Relaxed structures from a DFT study of randomly placed Ru vacancies in Ru2Si (Pnma); 6.2 per 100 lattice sites, or 9% of the Ru sites

They can include metastable forms, forms that only their symmetry keeps from distorting, and reference structures, such as a clean host or a free molecule. Many lattices were held, and may come from another functional. Learned potentials proposed many of the starting structures, and made any amorphous part.

A periodic cell (116 Ru and 64 Si atoms), relaxed in PBEsol with the lattice free:
180
Lattice="-10.633 -4.0049 -7.4029 -10.3473 4.01 6.9931 -0.1467 11.9674 -7.168" pbc="T T T"
Ru -10.649 7.107 -12.526
Ru -14.282 8.931 -11.557
Si -11.899 9.188 -11.607
Si -11.499 4.915 -11.538
Ru -8.911 9.01 -11.337
Ru -12.385 7.023 -10.641
Si -9.717 2.955 -10.403
Ru -7.231 6.994 -10.378
Si -9.687 6.969 -10.199
Si -14.779 6.967 -10.129
Ru -10.754 0.927 -9.353
Ru -15.916 8.929 -9.352
Ru -10.832 9.061 -9.403
Ru -10.738 4.936 -9.256
Ru -5.558 8.944 -9.269
Ru -13.381 5.179 -9.02
Ru -8.113 5.05 -8.79
Ru -8.226 8.955 -8.751
Si -12.189 7.128 -8.296
Si -12.2 10.861 -8.273
Si -17.12 7.037 -8.158
Si -17.486 11.071 -8.236
Ru -9.219 2.747 -8.072
Si -11.788 3.003 -8.01
Si -6.811 2.922 -7.937
Si -7.086 7.003 -7.9
Ru -15.046 10.91 -7.947
Si -7.128 10.894 -7.931
Ru -9.685 -0.984 -7.824
Ru -9.788 10.954 -7.777
Ru -9.824 6.981 -7.672
Ru -4.648 6.929 -7.648
Ru -4.708 10.962 -7.613
Ru -16.764 4.929 -7.176
Ru -11.352 -2.87 -6.879
Si -14.377 5.311 -6.861
Si -19.605 8.886 -6.85
Ru -16.889 9.088 -6.898
Si -14.53 1.101 -6.835
Ru -11.847 5.251 -6.754
Si -14.398 8.812 -6.848
Ru -11.879 8.882 -6.825
Si -9.313 4.84 -6.711
Ru -6.267 8.939 -6.749
Ru -6.431 5.038 -6.608
Si -9.245 0.982 -6.55
Si -3.923 4.953 -6.477
Si -3.865 8.95 -6.531
Si -9.46 8.942 -6.415
Ru -13.089 2.929 -6.035
Ru -18.33 6.914 -6.043
Ru -18.391 11.049 -5.952
Ru -13.217 11.011 -5.976
Ru -2.704 11.126 -5.86
Ru -13.088 -0.993 -5.843
Ru -7.827 -0.958 -5.836
Ru -2.663 6.934 -5.728
Ru -15.701 7.004 -5.669
Ru -15.753 2.98 -5.628
Ru -10.475 2.969 -5.6
Ru -8 7.157 -5.582
Ru -7.988 10.582 -5.565
Ru -15.776 11.027 -5.399
Ru -5.347 2.97 -5.302
Ru -10.583 11.032 -5.338
Ru -10.461 -0.883 -5.209
Ru -10.573 6.975 -5.024
Ru -5.344 7.111 -5.033
Ru -5.324 10.701 -4.926
Si -11.777 1.003 -4.778
Si -16.836 5.034 -4.618
Si -16.839 13.004 -4.596
Ru -14.135 1.024 -4.464
Ru -14.054 4.967 -4.493
Si -16.818 8.96 -4.461
Si -11.661 13.028 -4.502
Ru -19.279 4.912 -4.45
Si -11.678 4.913 -4.426
Ru -8.651 4.884 -4.407
Ru -19.294 9.008 -4.44
Ru -14.1 8.998 -4.413
Si -11.722 9.022 -4.446
Si -6.236 1.015 -4.322
Ru -8.611 1.08 -4.294
Ru -14.095 12.996 -4.288
Ru -8.64 12.952 -4.348
Si -6.303 5.057 -4.166
Si -6.974 8.809 -4.216
Ru -3.262 9.037 -4.246
Si -6.205 12.947 -4.175
Ru -3.609 4.952 -4.135
Ru -17.525 2.969 -3.542
Ru -12.373 2.916 -3.388
Ru -17.611 6.988 -3.371
Si -14.985 6.962 -3.373
Si -9.661 2.988 -3.31
Si -14.873 3.05 -3.34
Ru -12.574 7.009 -3.292
Ru -12.378 11.035 -3.321
Si -14.548 -1.011 -3.232
Ru -6.953 -0.997 -3.218
Si -8.995 6.955 -3.157
Si -9.508 10.866 -3.242
Si -9.314 -0.896 -3.068
Si -4.437 2.933 -3.081
Si -4.094 7.002 -3.063
Si -14.771 10.945 -3.125
Ru -7.116 3.023 -3.023
Ru -1.989 2.969 -2.976
Ru -1.765 6.977 -2.972
Ru -7.163 10.993 -3.012
Si -4.266 -1.005 -2.872
Ru -15.879 0.946 -2.468
Ru -5.365 8.928 -2.458
Ru -10.657 0.921 -2.427
Ru -10.56 5.099 -2.367
Ru -10.574 8.842 -2.42
Ru -15.94 4.987 -2.278
Ru -10.581 12.938 -2.257
Ru -15.865 8.954 -2.25
Ru -5.247 5.009 -1.967
Ru -13.245 0.756 -1.945
Ru -5.403 1.024 -1.94
Ru -18.449 1.109 -1.89
Ru -7.941 8.676 -1.856
Ru -13.277 4.958 -1.794
Ru -7.884 5.196 -1.677
Ru -13.226 9.094 -1.725
Ru -13.237 13.007 -1.707
Ru -8.014 0.924 -1.617
Ru -7.941 13.057 -1.646
Ru -2.702 0.908 -1.385
Si -17.152 3.151 -1.055
Si -11.999 2.97 -1.034
Si -12.118 6.987 -0.984
Si -11.874 14.971 -0.959
Ru -14.698 2.888 -0.915
Ru -9.54 3.023 -0.891
Si -6.504 6.908 -0.915
Si -11.857 11.038 -0.945
Ru -14.751 6.987 -0.828
Ru -9.408 10.824 -0.832
Si -6.483 2.99 -0.731
Ru -3.977 3.157 -0.701
Ru -9.722 6.988 -0.677
Ru -4.156 7.149 -0.702
Si -1.477 3.193 -0.647
Ru -9.505 14.983 -0.645
Ru -11.422 0.97 0.144
Ru -16.552 1.053 0.101
Ru -11.418 4.974 0.208
Ru -11.334 8.968 0.213
Si -19.314 1.029 0.383
Si -14.115 1.006 0.412
Ru -11.417 13.034 0.408
Si -9.034 1.078 0.545
Si -14.359 4.952 0.468
Si -9.053 4.966 0.501
Si -8.869 8.927 0.574
Ru -6.45 0.77 0.657
Si -4.018 1.087 0.66
Ru -12.979 2.996 1.232
Ru -7.741 6.853 1.213
Ru -7.705 3.124 1.281
Ru -13.039 6.936 1.303
Ru -15.563 3.043 1.693
Ru -10.355 2.996 1.764
Ru -5.097 2.984 1.846
Ru -10.356 10.921 1.791
Ru -10.406 6.988 1.875
Si -6.238 5.016 2.543
Si -11.548 5.06 2.706
Si -11.528 8.956 2.77
Ru -13.963 4.956 2.914
Ru -8.653 4.979 2.944
Ru -12.168 3.019 3.837
Ru -6.937 3.044 3.905
Si -9.389 2.945 4.023
Si -9.36 6.958 4.107
Ru -10.473 4.982 4.949

A periodic cell (116 Ru and 64 Si atoms), relaxed in PBEsol with the lattice free:
180
Lattice="5.2345 -11.9628 -0.1344 10.4974 7.9882 -0.2294 -0.3324 0.0192 14.4106" pbc="T T T"
Ru 9.702 0.962 0.23
Ru 14.863 -2.999 0.262
Ru 9.858 4.928 0.329
Ru 4.512 -6.984 0.379
Si 6.905 -6.945 0.388
Ru 4.473 -2.953 0.398
Si 12.253 -3.048 0.356
Si 1.799 -3.026 0.501
Ru 9.782 -3.043 0.5
Si 1.473 1.008 0.527
Si 7.16 0.984 0.497
Si 12.222 0.974 0.506
Ru 4.722 1.078 0.472
Si 6.614 4.976 0.548
Si 6.968 -2.98 0.592
Ru 7.96 -9.034 1.04
Ru 13.186 -5.121 1.267
Ru 2.748 -0.871 1.354
Ru 8.047 3.073 1.405
Ru 2.807 -4.994 1.544
Ru 13.32 -1.059 1.48
Ru 8.048 -1 1.498
Ru 7.899 -5.033 1.563
Ru 10.513 -5.449 1.707
Ru 5.303 3.385 1.821
Ru 10.651 2.848 1.881
Ru 10.547 6.937 1.905
Ru 5.368 -0.978 2.032
Ru 10.67 -0.843 2.047
Ru 6.518 -7.43 2.684
Si 8.918 -6.948 2.695
Si 4.155 -6.804 2.68
Ru 11.753 -3.187 2.678
Si 14.376 -3.148 2.664
Si 9.162 0.946 2.714
Si 3.993 1.025 2.688
Ru 6.594 -10.792 2.766
Si 4.147 -2.927 2.766
Si 9.174 -2.663 2.838
Si 9.592 4.84 2.795
Ru 1.705 -2.966 2.905
Ru 6.726 1.157 2.887
Ru 6.719 -3.111 3.04
Ru 12.335 1.072 2.954
Ru 7.173 4.923 3.131
Ru 8.665 -9.065 3.784
Si 6.381 -5.257 3.864
Ru 3.227 -0.921 3.862
Ru 3.901 -9.004 4.015
Si 11.533 -5.078 4.032
Ru 3.721 -4.794 4.111
Ru 8.973 -4.671 4.085
Si 11.935 -1.022 4.102
Ru 8.876 2.89 4.115
Si 11.641 3.127 4.051
Ru 8.838 6.797 4.069
Si 6.596 -0.916 4.164
Si 0.89 -0.94 4.329
Si 6.333 2.975 4.274
Si 6.34 -9.076 4.395
Ru 10.22 -7.03 4.761
Ru 10.297 0.657 4.875
Ru 4.976 -6.918 4.971
Ru 10.29 -2.498 4.979
Ru 4.93 0.726 5.085
Ru 12.896 -2.982 5.171
Ru 4.967 -2.491 5.162
Ru 7.536 -6.86 5.273
Ru 12.849 1.045 5.411
Ru 2.306 -2.839 5.471
Ru 2.247 0.927 5.511
Ru 7.644 -2.604 5.621
Ru 7.591 0.859 5.589
Ru 7.618 4.854 5.766
Si 13.959 -0.946 6.18
Si 8.432 -8.926 6.25
Ru 10.917 -4.936 6.277
Si 13.854 -4.92 6.315
Ru 11.068 3.023 6.275
Ru 5.847 -4.813 6.43
Si 8.476 -4.792 6.407
Si 3.642 -0.936 6.439
Si 9.148 -0.805 6.373
Si 3.377 -4.954 6.466
Si 8.791 2.708 6.54
Ru 5.638 2.928 6.515
Ru 5.829 -8.949 6.603
Ru 0.446 -0.971 6.606
Ru 11.59 -0.999 6.78
Ru 9.202 -6.916 7.343
Si 12.008 -3.206 7.439
Ru 14.505 -2.873 7.498
Ru 4.237 -6.895 7.574
Ru 4.021 -3.011 7.64
Ru 9.628 -2.887 7.625
Si 6.263 0.78 7.555
Ru 3.918 1.126 7.648
Si 11.475 1.147 7.619
Ru 9.492 4.912 7.551
Si 11.519 -6.951 7.684
Si 6.607 -6.855 7.661
Si 1.371 -2.937 7.664
Si 6.381 -2.788 7.663
Si 1.222 0.955 7.794
Ru 7.735 -0.937 8.308
Ru 12.905 -5.127 8.458
Ru 7.518 3.028 8.476
Ru 7.543 -8.858 8.646
Ru 2.372 -5.015 8.644
Ru 7.652 -4.903 8.624
Ru 2.421 -0.979 8.617
Ru 10.279 -5.042 9.002
Ru 10.175 2.704 8.954
Ru 10.297 7.007 9.023
Ru 5.062 -0.99 9.145
Ru 4.904 3.149 9.142
Ru 5.074 -4.978 9.212
Ru 10.344 -0.733 9.162
Si 8.765 -6.876 9.838
Si 14.348 -3.021 9.842
Si 3.977 -6.982 9.923
Ru 11.933 -2.914 9.853
Si 9.044 -2.717 9.943
Si 8.835 0.871 9.929
Si 9.158 4.903 9.853
Si 3.835 -2.954 10.038
Si 3.878 1.014 10.029
Ru 6.532 1.047 9.994
Ru 12.138 0.978 9.987
Ru 1.337 -3.094 10.14
Ru 6.693 -2.928 10.105
Ru 1.398 1.079 10.293
Ru 6.752 4.979 10.269
Ru 13.751 -5.038 10.997
Ru 8.473 -8.952 11.103
Ru 14.049 -0.948 11.081
Ru 8.383 2.951 11.09
Ru 3.173 -4.945 11.211
Ru 8.705 -4.86 11.226
Si 11.321 -4.84 11.155
Ru 3.106 -0.942 11.167
Si 11.233 2.87 11.176
Si 6.102 -8.766 11.272
Si 11.638 -0.973 11.323
Si 5.947 2.965 11.308
Si 6.311 -4.943 11.379
Si 6.282 -0.965 11.402
Si 0.747 -1.095 11.455
Ru 10.149 0.82 11.997
Ru 10.139 -6.982 12.052
Ru 4.943 -6.78 12.072
Ru 10.159 -2.726 12.079
Ru 10.134 4.882 12.092
Ru 4.967 -11.018 12.199
Ru 4.937 -2.9 12.183
Ru 4.912 0.948 12.219
Ru 12.801 -2.978 12.502
Ru 7.572 0.829 12.554
Ru 12.797 1.019 12.572
Ru 7.534 -6.937 12.656
Ru 2.298 -2.982 12.719
Ru 7.566 -2.932 12.713
Ru 7.522 5.035 12.807
Ru 2.375 1.112 12.946
Si 8.953 -8.767 13.503
Si 13.873 -4.96 13.491
Ru 10.988 -4.896 13.534
Si 8.726 -1.063 13.538
Si 13.741 -0.967 13.548
Si 8.695 2.991 13.515
Ru 5.641 -8.918 13.584
Si 3.54 -0.971 13.567
Ru 11.128 2.913 13.648
Si 3.457 -4.973 13.686
Ru 6.051 2.916 13.71
Si 8.604 -5.041 13.759
Ru 5.878 -4.881 13.757
Ru 11.147 -0.972 13.831
Ru 0.532 -1.036 13.863
Ru 5.892 -0.975 13.875

A periodic cell (116 Ru and 64 Si atoms), relaxed in PBEsol with the lattice free:
180
Lattice="-10.5027 -7.9825 -0.1185 -10.4687 7.9374 -0.0594 -0.1258 -0.0539 -14.4314" pbc="T T T"
Ru -11.508 0.931 -14.197
Ru -11.507 -7.05 -14.1
Ru -6.185 -3.054 -14.052
Ru -11.488 -3.019 -14.114
Ru -16.772 0.944 -14.014
Ru -16.786 -3.033 -13.917
Ru -6.312 0.92 -13.922
Si -19.545 1.064 -13.945
Si -14.315 -3.071 -13.804
Si -9.058 -3.012 -13.805
Si -9.046 0.871 -13.768
Si -3.829 0.978 -13.789
Si -14.311 4.818 -13.756
Si -14.245 0.979 -13.723
Si -9.323 4.881 -13.715
Ru -13.176 -5.022 -13.068
Ru -18.378 -1.05 -13.117
Ru -7.821 -4.938 -13.004
Ru -7.837 -1.151 -13.023
Ru -13.094 -1.081 -12.988
Ru -2.624 -1.11 -12.958
Ru -10.498 -5.008 -12.582
Ru -10.424 2.855 -12.554
Ru -10.439 -1.041 -12.507
Ru -15.642 2.887 -12.455
Ru -10.466 6.818 -12.504
Ru -5.235 -1.088 -12.406
Ru -15.703 -1.047 -12.38
Ru -5.279 2.954 -12.34
Si -11.633 -7.02 -11.677
Si -11.642 0.877 -11.718
Si -11.557 4.847 -11.683
Si -6.35 -3.107 -11.567
Si -11.584 -3.003 -11.633
Ru -19.239 0.892 -11.566
Si -16.754 0.929 -11.507
Ru -8.627 4.831 -11.476
Si -16.72 -3.083 -11.431
Ru -8.68 0.939 -11.421
Ru -3.554 0.894 -11.362
Si -6.295 0.977 -11.441
Ru -13.972 4.852 -11.398
Ru -14.074 -3.017 -11.269
Ru -8.823 -3.032 -11.289
Ru -14.056 0.863 -11.282
Ru -12.269 -4.976 -10.469
Ru -12.208 2.827 -10.471
Si -9.599 -5.075 -10.361
Ru -12.238 -1.062 -10.371
Ru -7.044 -1.119 -10.421
Ru -1.794 -1.098 -10.355
Ru -17.554 -1.041 -10.434
Ru -7.171 -5.05 -10.344
Si -9.434 6.797 -10.308
Si -4.217 -1.131 -10.172
Si -9.454 -1.014 -10.153
Si -9.459 2.896 -10.25
Si -14.589 2.858 -10.069
Ru -7.048 2.911 -10.105
Si -4.209 2.905 -10.128
Si -14.604 -1.01 -9.921
Ru -10.618 -7.106 -9.49
Ru -10.584 0.904 -9.37
Ru -10.523 4.85 -9.362
Ru -5.342 -3.165 -9.274
Ru -5.344 0.832 -9.25
Ru -10.599 -2.979 -9.187
Ru -15.852 0.956 -9.171
Ru -15.91 -2.818 -9.144
Ru -18.511 0.866 -8.912
Ru -13.133 4.804 -8.853
Ru -2.723 0.985 -8.8
Ru -8.014 0.737 -8.686
Ru -13.255 -2.998 -8.628
Ru -7.984 -3 -8.596
Ru -13.204 0.839 -8.614
Si -11.987 -4.958 -8.061
Si -6.619 -1.048 -8.07
Si -11.844 2.831 -8.101
Si -17.06 2.944 -8.078
Si -11.696 -1.165 -7.952
Si -17.134 -1.029 -8.031
Ru -9.617 -5.127 -7.947
Si -1.631 -1.086 -7.903
Si -6.967 2.771 -7.789
Ru -4.566 2.941 -7.775
Ru -9.679 6.821 -7.832
Ru -4.273 -1.112 -7.721
Ru -9.437 2.924 -7.733
Ru -11.452 -7.016 -6.895
Si -9.618 -2.918 -6.808
Ru -11.165 0.89 -6.785
Ru -6.025 -2.966 -6.743
Si -14.592 -2.872 -6.666
Si -19.537 0.841 -6.735
Si -14.642 0.889 -6.739
Ru -6.104 0.889 -6.651
Ru -17.021 0.991 -6.696
Si -14.136 4.73 -6.664
Ru -11.389 4.823 -6.746
Ru -6.463 4.801 -6.701
Si -3.684 0.99 -6.583
Si -9.015 4.869 -6.453
Si -8.862 0.956 -6.378
Ru -8.017 -1.178 -6.143
Ru -13.161 -4.819 -5.989
Ru -7.934 -4.712 -5.969
Ru -13.035 -1.05 -5.974
Ru -13.109 2.708 -5.999
Ru -18.342 -1.155 -5.878
Ru -2.619 -1.068 -5.676
Ru -10.558 -4.874 -5.492
Ru -7.809 2.789 -5.417
Ru -15.759 2.986 -5.363
Ru -15.707 -1.019 -5.334
Ru -10.451 6.896 -5.251
Ru -5.329 -1.043 -5.123
Ru -10.487 2.771 -5.07
Ru -5.212 2.967 -5.116
Si -11.704 -2.795 -4.716
Si -11.587 -6.974 -4.469
Si -11.819 0.671 -4.483
Si -16.759 -2.98 -4.389
Si -6.629 -2.964 -4.396
Ru -9.109 -2.847 -4.408
Ru -19.249 1.052 -4.423
Ru -14.181 0.946 -4.293
Si -16.845 1.045 -4.296
Si -6.636 0.951 -4.252
Si -11.511 4.918 -4.284
Ru -14.089 -2.99 -4.231
Ru -3.497 1.035 -4.178
Ru -13.957 4.886 -4.221
Ru -8.758 4.911 -4.019
Ru -12.274 -4.899 -3.394
Ru -17.641 -1.009 -3.319
Si -9.585 -0.8 -3.264
Ru -12.47 2.889 -3.308
Si -9.67 -4.927 -3.22
Ru -7.248 -4.888 -3.193
Ru -7.279 -1.034 -3.168
Ru -1.768 -0.984 -3.11
Si -14.921 2.964 -3.094
Si -14.461 -1.005 -2.966
Si -4.168 -1.01 -3
Si -9.194 2.803 -3.031
Si -9.539 7.004 -3.044
Si -4.194 2.971 -2.883
Ru -6.813 3.061 -2.933
Ru -10.661 1.038 -2.42
Ru -10.668 -2.831 -2.323
Ru -10.616 -6.929 -2.242
Ru -15.852 -2.853 -2.132
Ru -5.44 -2.949 -2.142
Ru -15.874 0.948 -2.15
Ru -5.402 0.888 -2.127
Ru -10.602 4.908 -2.02
Ru -13.23 -2.995 -1.685
Ru -13.27 0.899 -1.729
Ru -18.475 0.953 -1.717
Ru -8.006 1.059 -1.569
Ru -2.723 1.085 -1.586
Ru -13.243 4.961 -1.587
Ru -7.985 4.974 -1.426
Si -12.044 -1.009 -0.987
Si -11.948 -4.968 -0.906
Si -6.756 -4.946 -0.869
Si -17.246 -1.007 -0.904
Si -12.066 2.997 -0.916
Ru -9.467 -4.808 -0.783
Si -6.791 -1.028 -0.849
Si -1.48 -1.105 -0.699
Ru -9.566 -1.001 -0.746
Ru -14.783 2.915 -0.615
Ru -9.651 2.934 -0.575
Ru -9.554 7.011 -0.579
Ru -14.847 -0.98 -0.496
Ru -4.35 -0.989 -0.527
Ru -4.572 3.01 -0.539
Si -7.031 3.016 -0.404
